Relaxed structures from a DFT study of H in place of O at the 180° domain wall on (100) in polar orthorhombic (Pca21) HfO2

They can include metastable forms and reference structures, such as a clean host or a free molecule. Learned potentials proposed many of the starting structures, and made any amorphous part.

The defect with the wall at one place (HHf64O127, charge +1), relaxed in r2SCAN+rVV10:
192
Lattice="5.0433 5.0175 0 -5.0433 5.0175 0 -0.0796 -0.0986 41.7542" pbc="T T T"
Hf 0.087 4.915 0.18
Hf 0.087 9.931 0.18
O -2.816 5.763 0.604
O 2.227 5.763 0.604
O -1.25 3.397 1.25
O -1.25 8.415 1.249
O 1.268 3.578 1.358
O 1.268 8.596 1.359
O -0.492 0.779 1.938
O -0.492 5.797 1.938
Hf -2.42 4.875 2.444
Hf 2.623 4.875 2.444
Hf 0.056 2.552 2.785
Hf 0.056 7.569 2.786
O -3.098 6.612 3.238
O 1.946 6.612 3.238
O -1.183 3.93 3.848
O 3.86 3.93 3.848
O -3.711 3.913 3.975
O 1.332 3.913 3.975
O -0.607 1.572 4.525
O -0.607 6.59 4.525
Hf -2.452 2.55 5.044
Hf -2.452 7.567 5.044
Hf 0.073 4.877 5.392
Hf 0.073 9.894 5.392
O -3.128 5.853 5.88
O 1.915 5.853 5.88
O -1.192 3.504 6.443
O -1.192 8.521 6.443
O 1.329 3.507 6.592
O 1.329 8.525 6.592
O -0.607 0.836 7.146
O -0.607 5.854 7.146
Hf -2.452 4.879 7.656
Hf 2.591 4.879 7.656
Hf 0.071 2.549 8.001
Hf 0.071 7.566 8.001
O -3.126 6.595 8.5
O 1.917 6.595 8.5
O -1.193 3.919 9.055
O 3.85 3.92 9.055
O -3.716 3.925 9.198
O 1.327 3.925 9.198
O -0.597 1.583 9.781
O -0.597 6.601 9.781
Hf -2.454 2.552 10.266
Hf -2.454 7.57 10.265
Hf 0.075 4.876 10.609
Hf 0.074 9.894 10.609
O -3.101 5.829 11.094
O 1.943 5.829 11.094
O -1.204 3.531 11.674
O -1.204 8.548 11.674
O 1.316 3.484 11.784
O 1.315 8.502 11.783
O -0.509 0.792 12.45
O -0.508 5.81 12.45
Hf -2.464 4.892 12.867
Hf 2.579 4.892 12.867
Hf 0.092 2.571 13.198
Hf 0.091 7.588 13.198
O -2.832 6.734 13.598
O 2.211 6.734 13.598
O -1.304 3.797 14.344
O 3.739 3.797 14.344
O -3.825 4.133 14.341
O 1.218 4.133 14.341
O 0.227 1.719 15.087
O 0.227 6.737 15.088
Hf 2.341 2.573 15.468
Hf 2.34 7.591 15.468
Hf -0.143 4.894 15.799
Hf 4.901 4.894 15.799
O -2.098 5.815 16.238
O 2.945 5.815 16.238
O 1.121 3.49 16.898
O 1.121 8.507 16.899
O -1.403 3.533 17.013
O -1.403 8.551 17.013
O 0.494 0.814 17.592
O 0.494 5.832 17.592
Hf -2.681 4.883 18.057
Hf 2.363 4.884 18.057
Hf -0.151 2.558 18.4
Hf -0.151 7.576 18.401
O -2.006 6.602 18.91
O 3.037 6.602 18.91
O -3.931 3.928 19.486
O 1.112 3.927 19.484
O -1.411 3.925 19.633
O 3.632 3.925 19.634
O 0.525 1.583 20.186
O 0.525 6.601 20.186
Hf 2.368 2.552 20.666
Hf 2.369 7.57 20.667
Hf -0.148 4.883 21.011
Hf 4.896 4.884 21.011
O -1.989 5.866 21.547
O 3.056 5.867 21.547
O 1.113 3.517 22.09
O 1.113 8.535 22.094
O -1.41 3.512 22.251
O -1.411 8.532 22.251
O 0.535 0.843 22.802
O 0.535 5.864 22.8
Hf -2.67 4.888 23.281
Hf 2.372 4.888 23.279
Hf -0.146 2.555 23.623
Hf -0.146 7.579 23.62
O -1.98 6.59 24.172
O 3.06 6.586 24.175
O -3.929 3.924 24.712
O 1.114 3.919 24.698
O -1.41 3.927 24.863
O 3.638 3.931 24.875
O 0.533 1.575 25.43
O 0.541 6.601 25.416
Hf -2.672 2.549 25.889
Hf 2.376 2.549 25.895
Hf -0.145 4.894 26.221
Hf 4.896 4.879 26.25
O -1.983 5.868 26.792
O 3.07 5.874 26.81
O 1.11 3.529 27.298
O 1.116 8.534 27.339
O -1.41 3.516 27.463
O -1.413 8.528 27.491
O 0.536 5.847 28.038
O 0.547 0.849 28.082
Hf -2.662 4.896 28.528
Hf 2.371 4.874 28.525
Hf -0.18 2.582 28.785
Hf -0.136 7.571 28.861
O -1.989 6.588 29.416
O 3.119 6.561 29.418
O 1.117 3.793 29.928
O -3.923 3.948 29.969
O -1.392 3.902 30.078
O 3.649 3.917 30.096
H 0.581 1.529 30.637
O 0.578 6.565 30.613
Hf -2.644 2.535 31.153
Hf 2.446 2.571 31.17
Hf -0.135 4.87 31.483
Hf -0.128 9.826 31.533
O -1.973 5.845 31.981
O 3.119 5.856 32.001
O 1.134 3.486 32.513
O 1.13 8.495 32.562
O -1.387 3.508 32.69
O -1.37 8.519 32.681
O 0.581 0.865 33.16
O 0.557 5.839 33.23
Hf -2.638 4.869 33.773
Hf 2.39 4.881 33.779
Hf -0.131 2.543 34.113
Hf -0.117 7.539 34.14
O -1.961 6.584 34.595
O 3.076 6.583 34.6
O -3.912 3.921 35.149
O 1.13 3.911 35.142
O -1.386 3.912 35.299
O 3.654 3.913 35.293
O 0.554 1.552 35.829
O 0.561 6.575 35.856
Hf 2.39 2.546 36.384
Hf -2.647 2.551 36.393
Hf -0.132 4.872 36.739
Hf 4.911 4.874 36.735
O -1.976 5.845 37.211
O 3.069 5.848 37.213
O 1.126 3.501 37.761
O 1.127 8.521 37.765
O -1.399 3.495 37.896
O -1.4 8.51 37.891
O 0.515 0.814 38.492
O 0.512 5.827 38.498
Hf -2.638 4.867 38.998
Hf 2.406 4.865 38.997
Hf -0.169 2.543 39.339
Hf -0.169 7.561 39.337
O -2.104 6.649 39.798
O 2.94 6.647 39.799
O -3.848 3.835 40.384
O 1.196 3.834 40.384
O -1.327 4.029 40.489
O 3.717 4.03 40.487
O 0.213 1.649 41.136
O 0.212 6.668 41.136
Hf -2.67 2.5 41.603
Hf 2.374 2.5 41.603

The defect with the wall at one place (HHf64O127, charge +1), relaxed in r2SCAN+rVV10:
192
Lattice="5.0433 5.0175 0 -5.0433 5.0175 0 -0.0796 -0.0986 41.7542" pbc="T T T"
Hf -4.939 4.933 0.155
Hf 0.105 4.933 0.154
O -2.78 5.783 0.614
O 2.263 5.783 0.613
O -1.234 3.405 1.259
O -1.234 8.423 1.26
O 1.286 3.598 1.366
O 1.286 8.616 1.366
O -0.462 0.786 1.951
O -0.461 5.804 1.951
Hf -2.393 4.888 2.42
Hf 2.65 4.888 2.42
Hf 0.078 2.567 2.759
Hf 0.078 7.584 2.76
O -3.074 6.621 3.252
O 1.97 6.622 3.252
O -1.159 3.939 3.854
O 3.884 3.94 3.855
O -3.686 3.927 3.986
O 1.357 3.927 3.986
O -0.581 1.586 4.538
O -0.581 6.604 4.538
Hf -2.425 2.557 5.019
Hf -2.426 7.576 5.02
Hf 0.097 4.887 5.368
Hf 0.096 9.905 5.368
O -3.108 5.871 5.899
O 1.937 5.87 5.9
O -1.166 3.519 6.448
O -1.167 8.537 6.451
O 1.356 3.517 6.606
O 1.357 8.536 6.606
O -0.587 0.847 7.157
O -0.587 5.868 7.156
Hf -2.424 4.892 7.633
Hf 2.618 4.893 7.635
Hf 0.092 2.559 7.979
Hf 0.092 7.584 7.976
O -3.113 6.591 8.528
O 1.928 6.595 8.525
O -1.169 3.923 9.054
O 3.875 3.929 9.069
O -3.692 3.935 9.229
O 1.355 3.931 9.217
O -0.586 1.579 9.786
O -0.594 6.605 9.771
Hf -2.43 2.553 10.25
Hf -2.426 7.57 10.243
Hf -4.951 4.882 10.605
Hf 0.091 4.898 10.576
O 1.929 5.871 11.146
O -3.122 5.876 11.163
O -1.164 3.532 11.653
O -1.171 8.538 11.694
O 1.355 3.52 11.816
O 1.358 8.531 11.845
O -0.6 0.853 12.437
O -0.59 5.85 12.394
Hf -2.425 4.878 12.879
Hf 2.606 4.899 12.882
Hf 0.125 2.586 13.14
Hf 0.081 7.575 13.216
O -3.172 6.566 13.771
O 1.936 6.592 13.769
O -1.172 3.798 14.284
O 3.869 3.952 14.324
O 1.338 3.907 14.431
O -3.704 3.92 14.451
H -0.63 1.536 14.993
O -0.63 6.57 14.969
Hf -2.503 2.576 15.525
Hf -2.454 7.557 15.507
Hf 0.08 4.874 15.838
Hf 0.073 9.83 15.887
O 1.918 5.85 16.335
O -3.172 5.859 16.355
O -1.19 3.489 16.868
O -1.186 8.498 16.918
O 1.332 3.511 17.045
O 1.314 8.524 17.037
O -0.636 0.869 17.514
O -0.611 5.842 17.584
Hf -2.444 4.885 18.133
Hf 2.584 4.873 18.128
Hf 0.074 2.546 18.467
Hf 0.061 7.543 18.494
O 1.906 6.588 18.949
O -3.131 6.587 18.953
O -1.185 3.916 19.498
O 3.856 3.925 19.504
O -3.71 3.914 19.65
O 1.33 3.913 19.656
O -0.61 1.555 20.182
O -0.617 6.579 20.208
Hf -2.447 2.547 20.74
Hf -2.454 7.571 20.75
Hf -4.963 4.877 21.088
Hf 0.081 4.875 21.092
O -3.12 5.848 21.563
O 1.925 5.846 21.561
O -1.18 3.502 22.114
O -1.182 8.521 22.118
O 1.337 3.505 22.265
O 1.338 8.521 22.261
O -0.586 0.832 22.833
O -0.585 5.845 22.84
Hf -2.44 4.872 23.355
Hf 2.604 4.873 23.357
Hf 0.091 2.545 23.701
Hf 0.091 7.564 23.699
O -3.082 6.617 24.156
O 1.962 6.619 24.156
O -1.185 3.899 24.735
O 3.859 3.9 24.735
O -3.709 3.941 24.85
O 1.334 3.941 24.851
O -0.488 1.614 25.509
O -0.487 6.634 25.51
Hf -2.444 2.539 25.958
Hf -2.443 7.556 25.958
Hf -4.924 4.858 26.29
Hf 0.119 4.859 26.289
O -2.811 5.711 26.66
O 2.231 5.712 26.66
O 1.241 3.3 27.409
O -1.28 3.635 27.404
O 1.241 8.318 27.409
O -1.28 8.653 27.405
O 0.248 0.699 28.151
O 0.248 5.717 28.151
Hf -2.671 4.864 28.558
Hf 2.372 4.863 28.558
Hf -0.118 2.541 28.89
Hf -0.118 7.559 28.891
O -2.073 6.643 29.297
O 2.97 6.643 29.297
O -3.896 3.951 29.966
O 1.147 3.951 29.966
O -1.376 3.904 30.074
O 3.667 3.904 30.074
O 0.521 1.605 30.653
O 0.521 6.623 30.653
Hf -2.653 2.559 31.148
Hf 2.39 2.559 31.149
Hf -0.125 4.882 31.492
Hf 4.919 4.882 31.492
O -1.982 5.851 31.966
O 3.062 5.851 31.966
O 1.139 3.509 32.552
O 1.139 8.526 32.552
O -1.383 3.515 32.694
O -1.383 8.533 32.694
O 0.55 0.84 33.247
O 0.55 5.857 33.247
Hf -2.646 4.885 33.756
Hf 2.397 4.885 33.756
Hf -0.123 2.555 34.102
Hf -0.123 7.573 34.102
O -1.968 6.599 34.601
O 3.075 6.599 34.601
O -3.903 3.927 35.158
O 1.14 3.928 35.158
O -1.382 3.93 35.307
O 3.661 3.93 35.307
O 0.555 1.581 35.867
O 0.555 6.599 35.867
Hf -2.645 2.558 36.365
Hf 2.398 2.558 36.365
Hf -0.12 4.885 36.713
Hf 4.923 4.885 36.713
O -1.965 5.861 37.223
O 3.078 5.861 37.223
O 1.14 3.52 37.774
O 1.14 8.538 37.774
O -1.387 3.504 37.902
O -1.387 8.522 37.902
O 0.528 0.822 38.51
O 0.528 5.84 38.51
Hf -2.624 4.881 38.972
Hf 2.419 4.881 38.972
Hf -0.149 2.559 39.313
Hf -0.149 7.576 39.313
O -2.078 6.656 39.81
O 2.965 6.656 39.81
O -3.834 3.853 40.392
O 1.21 3.853 40.392
O -1.315 4.038 40.499
O 3.728 4.038 40.5
O 0.245 1.669 41.145
O 0.246 6.686 41.145
Hf -2.651 2.518 41.577
Hf 2.393 2.518 41.577

The defect with the wall at one place (HHf64O127, charge +1), relaxed in r2SCAN+rVV10:
192
Lattice="5.0433 5.0175 0 -5.0433 5.0175 0 -0.0796 -0.0986 41.7542" pbc="T T T"
Hf 0.079 4.919 0.165
Hf 0.079 9.937 0.165
O -2.811 5.769 0.611
O 2.232 5.768 0.611
O -1.26 3.395 1.258
O -1.26 8.412 1.258
O 1.26 3.584 1.364
O 1.26 8.602 1.364
O -0.491 0.776 1.949
O -0.491 5.794 1.949
Hf -2.423 4.877 2.429
Hf 2.621 4.877 2.429
Hf 0.05 2.555 2.769
Hf 0.05 7.572 2.769
O -3.101 6.612 3.247
O 1.943 6.612 3.247
O -1.189 3.93 3.854
O 3.855 3.93 3.854
O -3.716 3.916 3.982
O 1.327 3.916 3.982
O -0.609 1.576 4.536
O -0.609 6.593 4.536
Hf -2.456 2.549 5.028
Hf -2.456 7.566 5.028
Hf 0.068 4.876 5.377
Hf 0.068 9.893 5.377
O -3.132 5.855 5.891
O 1.911 5.855 5.891
O -1.197 3.507 6.449
O -1.197 8.524 6.45
O 1.325 3.506 6.597
O 1.325 8.523 6.598
O -0.61 0.835 7.158
O -0.61 5.852 7.158
Hf -2.456 4.881 7.64
Hf 2.587 4.881 7.64
Hf 0.065 2.552 7.985
Hf 0.065 7.569 7.986
O -3.132 6.594 8.511
O 1.913 6.594 8.511
O -1.199 3.918 9.063
O 3.844 3.918 9.063
O -3.721 3.927 9.203
O 1.322 3.928 9.202
O -0.6 1.586 9.793
O -0.6 6.603 9.794
Hf -2.459 7.568 10.249
Hf -2.458 2.551 10.251
Hf 0.068 4.873 10.595
Hf 0.069 9.893 10.593
O -3.105 5.829 11.104
O 1.936 5.831 11.105
O -1.209 3.532 11.684
O -1.209 8.549 11.684
O 1.31 3.48 11.786
O 1.311 8.501 11.79
O -0.512 0.79 12.461
O -0.513 5.809 12.466
Hf -2.468 4.894 12.854
Hf 2.575 4.892 12.85
Hf 0.084 2.569 13.188
Hf 0.081 7.594 13.182
O -2.834 6.736 13.606
O 2.208 6.731 13.608
O 1.215 4.136 14.337
O -1.308 3.795 14.351
O 3.739 3.807 14.359
O -3.828 4.135 14.354
O 0.226 1.716 15.105
O 0.226 6.753 15.1
Hf 2.338 2.576 15.456
Hf 2.327 7.59 15.453
Hf -0.144 4.906 15.773
Hf 4.899 4.892 15.801
O -2.104 5.821 16.251
O 2.945 5.824 16.268
O 1.116 3.504 16.877
O 1.122 8.511 16.922
O -1.406 3.539 16.998
O -1.408 8.552 17.027
O 0.499 0.823 17.646
O 0.484 5.815 17.606
Hf -2.675 4.896 18.066
Hf 2.356 4.872 18.064
Hf -0.187 2.588 18.326
Hf -0.144 7.576 18.401
O -2.018 6.603 18.928
O 3.082 6.579 18.924
O 1.111 3.802 19.48
O -3.926 3.958 19.519
O -1.398 3.902 19.616
O 3.644 3.919 19.633
H 0.557 1.54 20.179
O 0.559 6.577 20.158
Hf 2.441 2.575 20.707
Hf 2.39 7.556 20.688
Hf -0.138 4.871 21.021
Hf -0.131 9.827 21.071
O -1.981 5.846 21.511
O 3.112 5.858 21.529
O 1.132 3.484 22.054
O 1.128 8.493 22.104
O -1.39 3.511 22.229
O -1.374 8.522 22.22
O 0.579 0.866 22.696
O 0.556 5.838 22.766
Hf -2.641 4.87 23.31
Hf 2.388 4.883 23.317
Hf -0.129 2.545 23.649
Hf -0.116 7.539 23.677
O -1.958 6.581 24.133
O 3.08 6.581 24.137
O -3.911 3.923 24.687
O 1.131 3.913 24.68
O -1.386 3.907 24.843
O 3.654 3.908 24.837
O 0.563 1.55 25.357
O 0.571 6.573 25.383
Hf -2.643 2.549 25.935
Hf 2.393 2.543 25.925
Hf -0.13 4.873 26.274
Hf 4.913 4.876 26.269
O -1.964 5.851 26.751
O 3.081 5.854 26.753
O 1.129 3.498 27.296
O 1.13 8.517 27.3
O -1.39 3.509 27.463
O -1.391 8.524 27.458
O 0.56 0.842 27.99
O 0.558 5.855 27.997
Hf -2.653 4.874 28.544
Hf 2.392 4.872 28.542
Hf -0.132 2.538 28.886
Hf -0.133 7.557 28.884
O -1.968 6.582 29.371
O 3.077 6.581 29.371
O -3.917 3.915 29.916
O 1.127 3.914 29.915
O -1.394 3.909 30.079
O 3.649 3.91 30.078
O 0.556 1.559 30.614
O 0.555 6.578 30.614
Hf -2.656 2.544 31.155
Hf 2.388 2.545 31.155
Hf -0.136 4.877 31.497
Hf 4.907 4.876 31.497
O -1.971 5.852 31.989
O 3.072 5.852 31.989
O 1.124 3.503 32.533
O 1.124 8.521 32.533
O -1.397 3.506 32.695
O -1.397 8.523 32.695
O 0.549 0.839 33.236
O 0.549 5.856 33.236
Hf -2.658 4.874 33.767
Hf 2.385 4.874 33.767
Hf -0.141 2.542 34.109
Hf -0.141 7.559 34.11
O -1.978 6.585 34.606
O 3.065 6.585 34.606
O -3.922 3.914 35.151
O 1.121 3.914 35.151
O -1.4 3.917 35.307
O 3.643 3.917 35.307
O 0.54 1.565 35.861
O 0.54 6.583 35.862
Hf -2.664 2.547 36.376
Hf 2.379 2.547 36.376
Hf -0.141 4.875 36.723
Hf 4.902 4.875 36.723
O -1.985 5.849 37.222
O 3.058 5.849 37.222
O 1.119 3.509 37.771
O 1.119 8.526 37.771
O -1.409 3.494 37.902
O -1.409 8.511 37.902
O 0.505 0.812 38.508
O 0.505 5.83 38.508
Hf -2.647 4.869 38.983
Hf 2.397 4.869 38.983
Hf -0.174 2.547 39.323
Hf -0.174 7.564 39.323
O -2.104 6.646 39.807
O 2.939 6.646 39.808
O -3.857 3.84 40.39
O 1.186 3.84 40.39
O -1.338 4.028 40.498
O 3.705 4.028 40.498
O 0.216 1.655 41.144
O 0.216 6.673 41.144
Hf -2.676 2.505 41.587
Hf 2.367 2.505 41.587

The defect with the wall at one place (HHf64O127, charge +1), relaxed in r2SCAN+rVV10:
192
Lattice="5.0433 5.0175 0 -5.0433 5.0175 0 -0.0796 -0.0986 41.7542" pbc="T T T"
Hf 0.08 4.921 0.165
Hf 0.08 9.939 0.165
O -2.809 5.771 0.612
O 2.234 5.771 0.612
O -1.258 3.397 1.258
O -1.258 8.415 1.258
O 1.262 3.587 1.365
O 1.262 8.604 1.365
O -0.489 0.779 1.949
O -0.489 5.797 1.949
Hf -2.42 4.88 2.43
Hf 2.623 4.88 2.43
Hf 0.052 2.557 2.77
Hf 0.052 7.575 2.77
O -3.099 6.614 3.249
O 1.944 6.614 3.249
O -1.185 3.933 3.855
O 3.858 3.933 3.855
O -3.712 3.918 3.985
O 1.331 3.918 3.984
O -0.608 1.578 4.536
O -0.608 6.596 4.536
Hf -2.453 2.552 5.03
Hf -2.452 7.569 5.03
Hf 0.071 4.88 5.378
Hf 0.071 9.897 5.378
O -3.132 5.861 5.895
O 1.911 5.861 5.895
O -1.193 3.511 6.45
O -1.193 8.528 6.45
O 1.329 3.512 6.603
O 1.329 8.529 6.604
O -0.612 0.841 7.154
O -0.612 5.859 7.154
Hf -2.452 4.886 7.643
Hf 2.591 4.886 7.643
Hf 0.066 2.555 7.987
Hf 0.066 7.572 7.988
O -3.137 6.592 8.519
O 1.907 6.593 8.519
O -1.195 3.923 9.063
O 3.848 3.923 9.064
O -3.717 3.928 9.218
O 1.326 3.929 9.216
O -0.612 1.58 9.777
O -0.612 6.597 9.778
Hf -2.455 2.552 10.255
Hf -2.456 7.57 10.254
Hf 0.067 4.882 10.6
Hf 0.068 9.901 10.599
O -3.131 5.859 11.135
O 1.91 5.859 11.134
O -1.197 3.52 11.681
O -1.197 8.538 11.681
O 1.323 3.504 11.82
O 1.325 8.526 11.825
O -0.598 0.834 12.415
O -0.6 5.853 12.417
Hf -2.455 4.885 12.867
Hf 2.588 4.884 12.864
Hf 0.07 2.562 13.21
Hf 0.069 7.585 13.207
O -3.107 6.622 13.73
O 1.937 6.622 13.725
O -1.208 3.899 14.301
O 3.84 3.911 14.307
O -3.732 3.954 14.415
O 1.315 3.957 14.397
O -0.517 1.622 15.099
O -0.507 6.659 15.084
Hf -2.477 2.533 15.467
Hf -2.461 7.565 15.464
Hf -4.944 4.867 15.818
Hf 0.085 4.874 15.787
O -2.822 5.718 16.227
O 2.184 5.721 16.238
O 1.213 3.304 16.936
O -1.307 3.628 16.955
O 1.218 8.317 16.982
O -1.307 8.679 16.98
O 0.195 5.688 17.722
O 0.275 0.712 17.763
Hf 2.316 4.845 18.087
Hf -2.699 4.872 18.091
Hf -0.171 2.571 18.34
Hf -0.14 7.554 18.409
O -2.122 6.639 18.88
O 2.976 6.61 18.853
O 1.111 3.825 19.512
O -3.917 3.968 19.548
O -1.392 3.868 19.621
O 3.65 3.893 19.628
H 0.504 1.567 20.196
O 0.521 6.597 20.181
Hf 2.433 2.572 20.709
Hf 2.379 7.551 20.685
Hf -0.146 4.862 21.024
Hf -0.137 9.817 21.07
O -2.001 5.832 21.491
O 3.093 5.841 21.504
O 1.128 3.474 22.063
O 1.125 8.484 22.112
O -1.395 3.507 22.23
O -1.378 8.517 22.22
O 0.567 0.857 22.696
O 0.545 5.828 22.769
Hf -2.649 4.864 23.308
Hf 2.381 4.877 23.314
Hf -0.133 2.541 23.649
Hf -0.119 7.535 23.676
O -1.966 6.578 24.125
O 3.072 6.577 24.129
O -3.914 3.921 24.689
O 1.128 3.911 24.682
O -1.389 3.902 24.843
O 3.651 3.903 24.835
O 0.558 1.548 25.356
O 0.565 6.571 25.383
Hf -2.647 2.545 25.933
Hf 2.389 2.539 25.923
Hf -0.133 4.869 26.273
Hf -0.133 9.889 26.268
O -1.968 5.848 26.748
O 3.077 5.85 26.75
O 1.126 3.494 27.295
O 1.127 8.513 27.3
O -1.394 3.505 27.462
O -1.395 8.521 27.457
O 0.556 0.838 27.989
O 0.554 5.851 27.995
Hf -2.656 4.871 28.542
Hf 2.389 4.869 28.541
Hf -0.135 2.535 28.884
Hf -0.136 7.554 28.882
O -1.971 6.58 29.369
O 3.073 6.578 29.369
O -3.92 3.913 29.914
O 1.124 3.912 29.914
O -1.397 3.907 30.078
O 3.647 3.907 30.077
O 0.553 1.557 30.612
O 0.552 6.576 30.613
Hf -2.658 2.543 31.154
Hf 2.386 2.543 31.154
Hf -0.139 4.875 31.496
Hf 4.905 4.874 31.496
O -1.973 5.851 31.987
O 3.07 5.851 31.987
O 1.122 3.502 32.532
O 1.122 8.52 32.532
O -1.399 3.505 32.694
O -1.399 8.522 32.694
O 0.547 0.838 33.234
O 0.547 5.855 33.234
Hf -2.66 4.873 33.766
Hf 2.384 4.873 33.766
Hf -0.142 2.541 34.109
Hf -0.142 7.559 34.109
O -1.979 6.585 34.605
O 3.064 6.584 34.605
O -3.924 3.914 35.15
O 1.119 3.914 35.15
O -1.401 3.916 35.307
O 3.642 3.917 35.307
O 0.54 1.565 35.86
O 0.54 6.583 35.86
Hf -2.665 2.547 36.375
Hf 2.378 2.547 36.375
Hf -0.142 4.875 36.722
Hf 4.901 4.875 36.722
O -1.985 5.85 37.222
O 3.058 5.85 37.222
O 1.118 3.509 37.771
O 1.118 8.527 37.771
O -1.409 3.494 37.902
O -1.409 8.512 37.902
O 0.506 0.813 38.507
O 0.506 5.83 38.507
Hf -2.647 4.87 38.983
Hf 2.397 4.87 38.983
Hf -0.174 2.548 39.323
Hf -0.174 7.565 39.323
O -2.104 6.648 39.808
O 2.939 6.648 39.808
O -3.857 3.841 40.391
O 1.187 3.841 40.391
O -1.337 4.029 40.498
O 3.706 4.029 40.498
O 0.217 1.657 41.144
O 0.217 6.674 41.144
Hf -2.675 2.507 41.588
Hf 2.369 2.507 41.588

The defect with the wall at one place (HHf64O127, charge +1), relaxed in r2SCAN+rVV10:
192
Lattice="5.0433 5.0175 0 -5.0433 5.0175 0 -0.0796 -0.0986 41.7542" pbc="T T T"
Hf 0.084 4.921 0.165
Hf 0.084 9.938 0.165
O -2.806 5.77 0.612
O 2.237 5.771 0.612
O -1.254 3.397 1.258
O -1.254 8.415 1.258
O 1.265 3.586 1.365
O 1.265 8.604 1.365
O -0.486 0.779 1.948
O -0.487 5.796 1.948
Hf -2.417 4.879 2.43
Hf 2.626 4.879 2.43
Hf 0.055 2.557 2.77
Hf 0.055 7.574 2.77
O -3.097 6.613 3.249
O 1.946 6.614 3.249
O -1.183 3.932 3.854
O 3.861 3.932 3.854
O -3.71 3.917 3.985
O 1.333 3.917 3.985
O -0.606 1.577 4.535
O -0.606 6.595 4.534
Hf -2.45 2.551 5.031
Hf -2.45 7.569 5.031
Hf 0.073 4.879 5.378
Hf 0.073 9.897 5.378
O -3.132 5.862 5.896
O 1.911 5.861 5.896
O -1.192 3.51 6.449
O -1.192 8.528 6.449
O 1.331 3.512 6.606
O 1.331 8.53 6.606
O -0.613 0.842 7.152
O -0.613 5.859 7.152
Hf -2.451 4.885 7.645
Hf 2.593 4.886 7.645
Hf 0.067 2.554 7.988
Hf 0.067 7.571 7.988
O -3.139 6.589 8.522
O 1.904 6.589 8.521
O -1.194 3.921 9.062
O 3.849 3.921 9.062
O -3.715 3.925 9.223
O 1.328 3.925 9.223
O -0.618 1.576 9.771
O -0.618 6.593 9.771
Hf -2.455 2.551 10.257
Hf -2.455 7.568 10.257
Hf 0.065 4.882 10.6
Hf 0.065 9.9 10.6
O -3.143 5.866 11.142
O 1.9 5.865 11.141
O -1.197 3.519 11.679
O -1.197 8.537 11.678
O 1.324 3.509 11.838
O 1.324 8.528 11.837
O -0.617 0.844 12.395
O -0.618 5.863 12.395
Hf -2.458 4.888 12.869
Hf 2.585 4.888 12.869
Hf 0.064 2.557 13.214
Hf 0.064 7.577 13.212
O -3.139 6.594 13.761
O 1.906 6.598 13.755
O -1.2 3.919 14.296
O 3.844 3.92 14.295
O -3.722 3.936 14.447
O 1.319 3.936 14.444
O -0.608 1.585 15.037
O -0.607 6.605 15.032
Hf -2.459 2.553 15.481
Hf -2.456 7.575 15.481
Hf 0.062 4.881 15.822
Hf 0.069 9.896 15.829
O 1.909 5.847 16.357
O -3.123 5.857 16.377
O -1.2 3.534 16.914
O -1.202 8.555 16.912
O 1.317 3.494 17.026
O 1.328 8.519 17.027
O -0.537 0.797 17.721
O -0.577 5.823 17.717
Hf -2.482 4.894 18.107
Hf 2.575 4.892 18.095
Hf 0.084 2.584 18.391
Hf 0.119 7.575 18.411
O 2.151 6.718 18.841
O -3.011 6.688 18.941
O 3.748 3.771 19.549
O -1.299 3.729 19.58
O -3.827 4.136 19.601
O 1.211 4.076 19.591
H 0.001 1.652 20.239
O 0.185 6.745 20.326
Hf 2.458 2.603 20.724
Hf 2.337 7.565 20.715
Hf -0.137 4.882 21.037
Hf -0.134 9.831 21.069
O -2.084 5.798 21.444
O 2.996 5.793 21.435
O 1.152 3.439 22.085
O 1.139 8.479 22.142
O -1.379 3.522 22.225
O -1.353 8.552 22.235
O 0.534 0.852 22.689
O 0.533 5.805 22.793
Hf -2.648 4.867 23.303
Hf 2.383 4.872 23.318
Hf -0.125 2.55 23.649
Hf -0.114 7.54 23.679
O -1.972 6.589 24.106
O 3.068 6.586 24.105
O -3.909 3.93 24.693
O 1.136 3.917 24.692
O -1.384 3.905 24.838
O 3.657 3.9 24.841
O 0.56 1.551 25.353
O 0.566 6.578 25.387
Hf -2.642 2.549 25.929
Hf 2.394 2.541 25.924
Hf -0.127 4.871 26.273
Hf -0.126 9.891 26.268
O -1.964 5.848 26.742
O 3.08 5.852 26.742
O 1.133 3.493 27.297
O 1.135 8.513 27.299
O -1.387 3.507 27.459
O -1.388 8.524 27.458
O 0.562 0.839 27.987
O 0.559 5.851 27.995
Hf -2.649 4.871 28.541
Hf 2.395 4.87 28.54
Hf -0.129 2.537 28.884
Hf -0.13 7.555 28.882
O -1.965 6.581 29.366
O 3.079 6.58 29.366
O -3.913 3.915 29.913
O 1.131 3.914 29.913
O -1.39 3.908 30.076
O 3.653 3.908 30.076
O 0.559 1.558 30.611
O 0.558 6.577 30.612
Hf -2.652 2.544 31.153
Hf 2.392 2.544 31.154
Hf -0.133 4.876 31.495
Hf 4.911 4.876 31.495
O -1.968 5.852 31.986
O 3.075 5.852 31.986
O 1.127 3.503 32.53
O 1.128 8.52 32.531
O -1.394 3.506 32.693
O -1.394 8.523 32.693
O 0.553 0.839 33.233
O 0.552 5.856 33.233
Hf -2.654 4.874 33.765
Hf 2.389 4.874 33.765
Hf -0.137 2.542 34.108
Hf -0.137 7.559 34.108
O -1.974 6.585 34.604
O 3.069 6.585 34.604
O -3.919 3.914 35.148
O 1.125 3.914 35.148
O -1.396 3.917 35.306
O 3.647 3.917 35.306
O 0.545 1.565 35.859
O 0.545 6.583 35.859
Hf -2.66 2.548 36.375
Hf 2.383 2.548 36.375
Hf -0.137 4.876 36.722
Hf 4.906 4.876 36.722
O -1.981 5.85 37.221
O 3.063 5.85 37.221
O 1.123 3.51 37.77
O 1.123 8.527 37.77
O -1.405 3.495 37.901
O -1.405 8.512 37.901
O 0.51 0.813 38.506
O 0.51 5.831 38.506
Hf -2.642 4.87 38.983
Hf 2.401 4.87 38.983
Hf -0.17 2.547 39.323
Hf -0.17 7.565 39.323
O -2.1 6.648 39.807
O 2.943 6.648 39.807
O -3.853 3.841 40.39
O 1.19 3.841 40.39
O -1.333 4.029 40.497
O 3.71 4.029 40.497
O 0.22 1.657 41.143
O 0.22 6.674 41.143
Hf -2.671 2.506 41.588
Hf 2.372 2.506 41.588
